Relaxed surfaces of Sr6BiAlB6O18 (R-3)

Miller indices refer to the conventional cell with roughly a = 12.2 Å, c = 9.1 Å. A slab's termination, or an adsorbate's site, needn't be the most stable one. Unless it was free, the lattice is the bulk crystal's, which may come from another functional.

A (3-2-12) slab (4 Al, 24 B, 4 Bi, 72 O and 24 Sr atoms), relaxed in r2SCAN with the first 56 atoms held:
128
Lattice="9.3309 0 0 -3.3543 14.0569 0 0 0 28.0421" pbc="T T F"
B 3.648 2.553 11.662
B 1.654 5.543 11.947
Sr 6.146 11.304 11.881
O 4.529 13.35 11.954
O -2.487 13.951 11.999
O 6.938 5.835 12.154
O 1.391 6.863 12.164
O 5.781 8.768 12.186
Sr -0.936 7.963 12.358
B 8.93 0.023 12.481
Sr 6.387 1.681 12.46
Bi 4.665 5.324 12.515
B 0.401 10.624 12.548
Al 2.988 12.352 12.515
Sr 2.944 8.966 12.57
Sr 0.936 2.684 12.671
O 3.549 1.88 12.843
O 7.94 3.784 12.866
O 2.393 4.812 12.876
O -0.868 10.752 13.031
B 7.677 5.104 13.082
O 1.448 11.354 13.075
Sr -0.169 13.399 13.149
B 5.683 8.094 13.368
O 8.649 0.953 13.481
O 4.53 7.373 13.672
O 3.958 11.221 13.725
O 2.457 13.614 13.86
O -1.146 5.767 14.182
O 6.684 8.159 14.317
O 6.112 12.007 14.37
O 5.347 4.371 14.561
B 4.959 11.286 14.674
Sr 1.48 5.981 14.893
B 6.319 0.219 14.96
O -0.136 8.026 14.967
O 2.179 8.628 15.011
O 2.273 0.512 15.166
O 6.057 1.54 15.176
O 1.116 3.444 15.199
Sr 3.73 2.64 15.371
Bi 0 0 15.527
Al -1.677 7.028 15.527
B 0.91 8.757 15.494
Sr -1.633 10.414 15.472
Sr 7.61 3.643 15.582
B 5.067 5.3 15.561
Sr 2.247 11.417 15.684
O 4.861 10.613 15.856
O -0.08 12.517 15.879
O 3.704 13.545 15.888
O 3.798 5.429 16.043
O 6.113 6.031 16.088
B -0.343 13.837 16.095
Sr 4.497 8.076 16.162
B 1.018 2.771 16.38
O 7.316 7.259 8.243
O 0.02 8.672 8.424
O 5.128 10.476 8.583
O 8.7 0.791 8.825
O 3.012 4.48 8.822
Sr 5.128 2.503 8.868
O 5.357 4.911 8.886
B -0.956 7.754 8.884
O 0.369 2.941 9.103
B 8.553 2.073 9.179
B 6.246 10.904 9.181
O 2.202 11.021 9.19
O 4.366 0.28 9.293
Sr 4.028 12.825 9.282
B 4.136 5.185 9.351
Bi -0.004 10.638 9.389
Sr 5.445 8.223 9.495
O -2.878 12.232 9.46
Sr 1.647 0.171 9.608
Sr 1.702 7.223 9.587
O 7.38 2.608 9.657
Al 1.766 3.703 9.75
Sr 7.62 5.09 9.768
O -2.206 10.004 9.848
O -0.629 7.206 10.128
O 3.138 8.987 10.109
B 2.96 10.342 10.108
O 3.903 6.132 10.341
B 1.047 13.519 10.393
O 2.566 2.468 10.747
O -0.058 12.76 10.734
O 1.083 4.869 10.872
O 3.529 11.077 11.166
O 4.779 3.215 11.28
O 2.127 13.536 11.262
O 0.619 9.803 11.42
O 0.692 9.578 16.622
O -0.114 2.109 16.762
O -0.816 5.844 16.78
O 7.113 8.303 16.876
O 3.583 0.455 17.17
O 2.1 2.856 17.295
O 1.369 6.62 17.308
B 0.264 5.861 17.649
O -2.592 13.249 17.701
B -1.649 9.039 17.934
O -1.826 10.393 17.933
O 1.94 12.174 17.914
O 3.518 9.376 18.194
Sr 6.376 0.234 18.274
Al 2.9 1.62 18.292
O 6.616 2.716 18.385
Sr 3.018 5.152 18.434
Sr 5.197 11.157 18.547
Sr -0.391 12.157 18.455
O 4.189 7.149 18.582
B 0.529 0.139 18.691
O 0.3 5.044 18.749
Bi 1.316 8.742 18.653
Sr 6.614 6.556 18.761
O 4.297 2.383 18.939
B 5.443 3.25 18.864
O -0.891 8.36 18.852
B 4.396 8.476 18.861
O 8.639 0.412 19.156
O 1.653 0.843 19.22
Sr -0.462 2.82 19.174
O 5.296 4.533 19.217
B 2.267 11.626 19.158
O 5.514 8.905 19.459
O 1.291 10.709 19.618
O 3.327 12.121 19.799

A (11-20) slab (4 Al, 24 B, 4 Bi, 72 O and 24 Sr atoms), relaxed in r2SCAN with the first 52 atoms held:
128
Lattice="9.1461 0 0 3.0487 14.1263 0 0 0 27.6337" pbc="T T F"
B 9.935 4.138 11.826
B 6.886 11.201 11.826
O 4.487 3.191 11.98
O 10.584 10.254 11.98
O 4.846 0.834 12.171
O 8.631 3.941 12.237
O 1.797 7.897 12.171
O 5.582 11.004 12.237
B 5.309 2.11 12.296
O 4.846 6.306 12.304
B 2.26 9.173 12.296
O 10.943 13.369 12.304
O 1.611 4.952 12.603
O 7.708 12.015 12.603
O 6.612 2.368 12.672
O 3.564 9.431 12.672
O 1.611 1.77 13.194
Sr 8.877 6.619 13.218
O 7.708 8.834 13.194
Sr 5.828 13.682 13.218
B 5.309 5.559 13.346
B 11.406 12.622 13.346
O 6.612 5.105 13.381
O 3.564 12.168 13.381
Bi 3.049 3.532 13.817
Al 7.622 3.532 13.817
Al 4.573 10.595 13.817
Bi 9.146 10.595 13.817
B 0.789 1.504 14.287
O 8.631 1.958 14.253
B 6.886 8.567 14.287
O 5.582 9.021 14.253
Sr 6.367 0.444 14.416
O 4.487 5.293 14.44
Sr 3.318 7.507 14.416
O 10.584 12.356 14.44
O 4.487 2.111 15.03
O 8.631 4.696 14.961
O 10.584 9.175 15.03
O 5.582 11.759 14.961
O 1.252 0.757 15.33
B 9.935 4.953 15.338
O 7.349 7.82 15.33
B 6.886 12.016 15.338
O 6.612 3.122 15.397
O 3.564 10.186 15.397
O 10.398 6.229 15.463
O 7.349 13.292 15.463
O 1.611 3.873 15.654
O 7.708 10.936 15.654
B 5.309 2.925 15.808
B 2.26 9.988 15.808
O 2.427 6.694 7.241
Bi 0.135 0.035 7.804
O 8.589 11.384 7.835
O 9.872 9.354 7.919
B 3.306 5.982 8.043
Al 10.78 7.913 8.211
O 1.336 1.553 8.305
B 9.676 10.736 8.283
Sr 9.756 3.927 8.408
Sr 6.396 11.045 8.413
O 3.053 4.768 8.563
O 4.418 6.721 8.59
B 4.253 8.087 8.938
O 4.365 12.705 8.876
O 7.995 5.448 9.029
O 5.274 8.934 9.115
O 7.763 0.316 9.272
B 7.007 1.578 9.303
O 2.955 8.412 9.316
O 10.44 11.228 9.318
O 5.679 1.48 9.413
O 7.767 2.686 9.434
O 9.801 6.964 9.377
O 6.555 13.354 9.536
B 8.508 6.462 9.717
B 5.243 13.401 9.8
Sr 3.36 1.883 9.98
Sr 9.223 9.143 10.441
Sr 8.863 13.138 10.35
O 1.313 3.584 10.704
Sr 6.59 4.455 10.727
O 7.323 10.606 10.676
Sr 2.81 6.035 10.795
O 7.902 7.012 10.842
Sr 3.156 11.623 10.835
O 4.679 13.991 10.88
Sr 8.891 1.443 11.443
Sr 5.827 8.511 11.489
Sr 6.368 5.616 16.145
Sr 3.304 12.683 16.191
O 7.516 0.136 16.753
Sr 9.039 2.503 16.798
O 4.292 7.114 16.792
Sr 9.384 8.091 16.839
Sr 5.605 9.671 16.907
O 10.882 10.542 16.93
O 4.872 3.52 16.958
Sr 2.971 4.983 17.192
Sr 3.331 0.988 17.284
Sr 8.834 12.243 17.654
B 6.952 0.725 17.834
B 3.687 7.664 17.917
O 5.64 0.773 18.098
O 4.428 11.44 18.2
O 6.516 12.647 18.221
O 1.755 2.898 18.315
O 9.239 5.714 18.318
O 2.394 7.163 18.256
B 5.188 12.548 18.331
O 4.432 13.81 18.362
O 6.92 5.192 18.519
O 4.2 8.678 18.605
B 7.942 6.04 18.696
O 7.829 1.421 18.758
O 7.777 7.405 19.043
O 9.141 9.358 19.071
Sr 5.799 3.081 19.221
Sr 2.438 10.199 19.226
O 10.858 12.573 19.329
B 2.519 3.39 19.351
Al 1.415 6.213 19.423
B 8.889 8.145 19.591
O 2.323 4.772 19.715
O 3.606 2.743 19.799
Bi 12.06 14.092 19.829
O 9.768 7.432 20.393

A (10-11) slab (2 Al, 12 B, 2 Bi, 36 O and 12 Sr atoms), relaxed in r2SCAN with the first 22 atoms held:
64
Lattice="7.693 0 0 -2.0342 7.4192 0 0 0 28.5353" pbc="T T F"
O 3.178 4.885 11.79
O -0.199 4.616 12.049
O 5.819 0.572 12.148
Sr 5.285 3.014 12.296
O 3.189 1.686 13.007
B 3.458 5.31 13.074
O 0.883 2.185 13.397
Bi 0 0 13.459
O 4.776 5.234 13.522
B 2.201 2.109 13.845
O 2.47 5.733 13.912
Sr 0.374 4.406 14.623
O -0.16 6.847 14.771
O 5.858 2.803 14.87
O 2.481 2.534 15.129
Sr 4.15 0.538 15.302
O 6.646 0.628 15.476
B 6.727 2.017 15.567
Sr 4.203 4.523 15.853
B -0.582 6.816 16.099
O -0.032 2.564 16.424
O -1.251 5.731 16.582
Sr 2.415 6.825 7.844
O 4.392 1.77 7.964
O 0.188 5.576 8.012
O 4.433 5.395 8.212
Sr 6 3.523 8.348
O 0.727 3.297 8.574
B 0.944 4.62 8.662
Sr -1.5 7.127 8.955
B 3.665 1.944 9.108
O 1.943 5.113 9.546
O 2.821 0.956 9.596
O 3.857 3.098 9.904
Al 3.82 5.024 9.898
O 3.733 6.999 10.03
O 6.913 1.665 10.329
O 5.673 4.898 10.532
B 6.204 0.621 10.804
Sr 1.46 2.863 10.889
B -1.079 5.409 11.384
O -1.002 6.808 11.511
Sr 1.528 6.856 11.505
O 1.815 0.455 16.928
Al 1.789 2.376 16.869
O 1.796 4.291 17.055
O 2.868 6.43 17.254
O 3.574 2.346 17.491
B 2.243 5.353 17.789
Sr 7.064 0.3 17.903
B 4.498 2.811 18.412
Sr -0.524 4.09 18.597
O 5.546 2.032 18.738
O 1.065 2.039 18.776
O 4.422 4.138 18.903
Sr 3.256 0.35 19.009
O 1.889 5.419 19.15
O -0.827 6.415 19.92
B 1.507 2.538 19.97
O 2.831 2.272 20.377
B 5.712 6.529 20.417
Bi 3.049 4.433 20.642
O 0.879 3.517 20.666
O 4.499 6.677 20.693

A (4-3-11) slab (4 Al, 24 B, 4 Bi, 72 O and 24 Sr atoms), relaxed in r2SCAN with the first 55 atoms held:
128
Lattice="9.3309 0 0 2.0432 15.1374 0 0 0 26.5097" pbc="T T F"
O 3.219 4.979 11.192
Sr 9.741 9.219 11.242
O 6.904 8.818 11.402
O 9.101 14.829 11.52
Sr 3.185 2.432 11.645
O 7.883 3.626 11.714
B 2.444 12.108 11.74
O 5.811 1.703 11.788
O 10.507 11.616 11.821
B 5.055 14.594 11.79
O 5.373 4.259 11.91
B 4.372 5.21 11.94
Sr 7.084 6.228 11.909
Bi 0 0 12.064
Sr 4.29 8.91 12.22
B 7.002 9.927 12.189
O 6.001 10.878 12.218
B 6.319 0.543 12.339
O 0.868 3.522 12.308
O 5.563 13.434 12.34
B 8.93 3.029 12.389
O 3.491 11.512 12.415
Sr 8.189 12.706 12.484
O 2.273 0.309 12.609
O 4.47 6.319 12.726
Sr 1.633 5.918 12.886
O 8.155 10.159 12.937
O 8.649 1.942 13.214
O 1.963 8.607 13.295
Al 5.031 11.971 13.463
O 6.057 0.197 13.631
O 8.701 6.863 13.712
Sr 6.387 2.887 14.04
O 1.908 13.783 13.989
O 3.549 2.485 14.2
O 5.747 8.496 14.317
Sr 1.874 11.236 14.443
B 8.421 5.776 14.538
O 6.572 12.43 14.512
O 7.152 5.283 14.618
B 1.701 8.261 14.588
O 4.5 10.508 14.586
O 4.062 13.064 14.708
B 3.061 14.015 14.737
Sr 5.773 15.032 14.707
Bi 8.02 8.805 14.862
Sr 0.936 2.577 15.017
B 3.648 3.595 14.987
O 2.647 4.545 15.016
O 2.208 7.101 15.138
B 5.008 9.348 15.136
O 8.887 12.326 15.106
O 9.467 5.179 15.212
B 7.619 11.834 15.186
Sr 4.834 6.373 15.281
O 2.896 9.575 7.722
O 7.349 6.487 8.212
O 4.05 4.477 8.251
O 4.096 13.358 8.259
O 8.581 0.193 8.532
Al 1.322 9.467 8.479
O 9.73 10.934 8.491
Sr 1.821 12.98 8.548
Sr 1.918 0.465 8.622
O 1.208 5.976 8.788
O 9.552 8.185 8.894
Sr 6.862 8.723 8.935
B 3.784 3.299 8.964
B 3.478 9.599 8.994
O 8.541 12.967 9.01
O 2.515 2.84 9.116
B 6.624 5.839 9.105
B 8.627 11.623 9.142
Bi 3.47 6.161 9.213
Sr 5.864 0.156 9.387
B 8.517 1.206 9.424
O 4.733 9.834 9.353
O 7.431 2.034 9.52
B 9.8 6.906 9.453
O 4.826 2.651 9.599
O 6.937 4.621 9.648
Sr 9.426 3.985 9.665
O 5.588 6.579 9.815
O 7.783 10.878 9.888
Sr 5.284 12.243 9.912
O 2.464 9.348 9.97
O 0.288 1.445 10.263
O 5.476 14.991 10.548
Al 6.361 3.159 10.588
O 9.443 6.699 10.775
O 2.736 13.207 10.927
O 1.147 0.038 15.448
O 10.288 9.115 15.396
Sr 9.706 14.71 15.784
O 4.75 3.694 15.895
O 7.931 2.476 16.034
O 7.332 10.729 16.013
Al 1.617 5.728 16.277
O 4.751 8.956 16.448
O 5.492 0.43 16.737
O 7.645 7.258 16.806
Sr 5.182 12.005 16.752
Sr 7.932 4.782 17.147
O 5.521 14.435 17.153
B 7.831 2.021 17.344
O 3.158 6.26 17.254
O 2.235 10.962 17.264
B 6.873 14.393 17.255
O 1.235 4.302 17.385
O 9.905 6.88 17.399
Sr 2.302 8.631 17.394
O 10.878 13.211 17.382
B 8.811 7.689 17.496
O 2.42 2.258 17.639
Sr 9.111 11.497 17.582
O 7.554 13.287 17.599
Bi 4.888 2.304 17.718
B 2.475 12.257 17.734
O 8.484 0.968 17.803
B 2.292 3.586 17.841
B 3.979 5.489 18.028
Sr 3.3 15.043 17.953
O 6.955 2.807 18.155
O 8.735 8.848 18.21
O 5.253 5.899 18.261
Sr 6.138 8.177 18.258
O 3.593 12.565 18.439
O 3.44 4.246 18.453
